Relaxed structures: CaIn2As2O7

In CaIn2As2O7, one As atom in 6 was replaced by W, Ir or Bi. All runs used one cell of 36 atoms, in which the atoms and the lattice relaxed.

CaIn2As2O7 (R32), relaxed in PBEsol:
{"group": "R32", "cell": {"a": 5.394, "c": 24.971}, "sites": [["As", "6c", 0, 0, 0.2394], ["Ca", "3a", 0, 0, 0], ["In", "6c", 0, 0, 0.4214], ["O", "3b", 0, 0, 0.5], ["O", "18f", 0.0039, 0.2914, 0.7249]]}

CaIn2As2O7 (started in R32), relaxed in r2SCAN:
{"group": "C2", "cell": {"a": 9.356, "b": 5.402, "c": 8.884, "beta": 110.55}, "sites": [["As", "4c", 0.2394, 0, 0.7181], ["Ca", "2a", 0, 0, 0], ["In", "4c", 0.0786, 0.5, 0.7356], ["O", "2b", 0, 0.4998, 0.5], ["O", "4c", 0.082, 0.6454, 0.1756], ["O", "4c", 0.1305, 0.1421, 0.8244], ["O", "4c", 0.2241, 0.2125, 0.1756]]}

Ir substituting for As in CaIn2As2O7 (R32), 1 in 6, relaxed in PBEsol:
36
Lattice="-2.7854 1.5214 8.2723 8.0459 -4.6318 -0.0869 8.0991 4.7237 -0.1119" pbc="T T T"
Ca 15.938 0.2 -0.171
Ca 10.874 -0.163 -0.082
Ca 5.508 0.08 0.056
O 12.859 0.285 1.155
O 6.98 -2.963 1.346
O 1.887 0.385 1.296
O 9.661 1.38 1.323
O 4.688 -1.661 1.434
O 10.116 -1.641 1.496
O 4.352 1.544 1.519
O 7.468 2.987 1.494
In 10.722 3.177 1.459
O 7.259 0.277 1.562
As 5.424 -3.07 2.248
In 8.157 -1.47 2.167
In 5.496 3.142 2.152
As 2.743 1.521 2.372
As 8.243 1.607 2.371
O 10.218 3.123 3.464
O 5.271 3.74 4.027
O 8.484 -1.996 4.052
In 10.563 3.178 5.39
As 5.209 0.031 5.757
As 10.608 -0.002 5.818
In 7.914 -1.582 5.875
In 5.247 3.144 5.889
O 4.342 -1.359 6.445
O 9.874 1.5 6.461
O 6.732 -0.095 6.698
O 4.46 1.382 6.675
O 1.698 -0.001 6.801
O -1.153 1.425 6.843
O 7.137 2.993 6.816
Ir 7.977 4.629 6.829
O 4.102 4.612 6.855
O 1.667 3.459 6.953

Bi substituting for As in CaIn2As2O7 (R32), 1 in 6, relaxed in PBEsol:
36
Lattice="-2.728 1.583 7.9484 8.1617 -4.7145 -0.0141 8.1492 4.6928 -0.0003" pbc="T T T"
O 6.947 -3.118 1.313
O 2.003 0.274 1.309
O 4.598 -1.769 1.421
O 10.139 -1.777 1.398
O 9.695 1.499 1.386
O 7.344 0.166 1.452
O 12.772 0.213 1.506
O 7.445 2.917 1.549
O 4.362 1.576 1.596
In 8.176 -1.614 2.097
In 10.799 3.132 2.063
In 5.49 3.175 2.241
As 5.437 -3.103 2.302
As 2.715 1.576 2.329
As 8.184 1.497 2.353
O 8.371 -2.224 3.993
O 10.166 3.226 3.963
O 5.858 3.717 4.134
Bi 8.126 4.686 5.03
As 5.428 0.036 5.544
As 10.87 -0.029 5.761
In 8.073 -1.652 5.917
In 2.68 -1.478 5.881
In 5.53 3.137 6.056
O 4.7 -1.389 6.344
O 6.991 0.044 6.415
O 1.693 0.23 6.373
O -1.067 1.334 6.382
O 7.527 3.13 6.427
O 4.607 1.328 6.476
O 10.192 1.381 6.62
O 1.81 3.431 6.684
O 4.216 4.586 6.739
Ca 2.671 1.577 7.915
Ca 8.199 1.556 7.903
Ca 13.57 1.566 7.869

Bi substituting for As in CaIn2As2O7 (R32), 1 in 6, relaxed in r2SCAN:
36
Lattice="-2.7258 1.5806 7.9776 8.1757 -4.7184 -0.0048 8.1656 4.7009 0.0046" pbc="T T T"
O 6.956 -3.117 1.344
O 2.017 0.272 1.332
O 4.608 -1.788 1.413
O 10.158 -1.793 1.416
O 7.374 0.178 1.442
O 9.705 1.513 1.405
O 12.812 0.222 1.527
O 4.359 1.59 1.587
O 7.454 2.913 1.561
In 8.193 -1.608 2.103
In 10.829 3.133 2.079
As 5.443 -3.098 2.307
As 2.729 1.578 2.328
In 5.498 3.179 2.25
As 8.193 1.498 2.351
O 8.358 -2.144 4.014
O 10.279 3.219 3.993
O 5.839 3.654 4.156
Bi 8.145 4.689 5.086
As 5.444 0.024 5.587
As 10.899 -0.025 5.795
In 8.093 -1.637 5.947
In 2.703 -1.487 5.917
In 5.533 3.125 6.084
O 4.717 -1.382 6.398
O 1.69 0.213 6.398
O -1.047 1.341 6.404
O 6.992 0.041 6.463
O 4.621 1.312 6.5
O 7.533 3.146 6.461
O 10.225 1.378 6.65
O 1.822 3.444 6.692
O 4.222 4.582 6.758
Ca 2.679 1.582 7.946
Ca 8.224 1.556 7.948
Ca 13.604 1.563 7.921
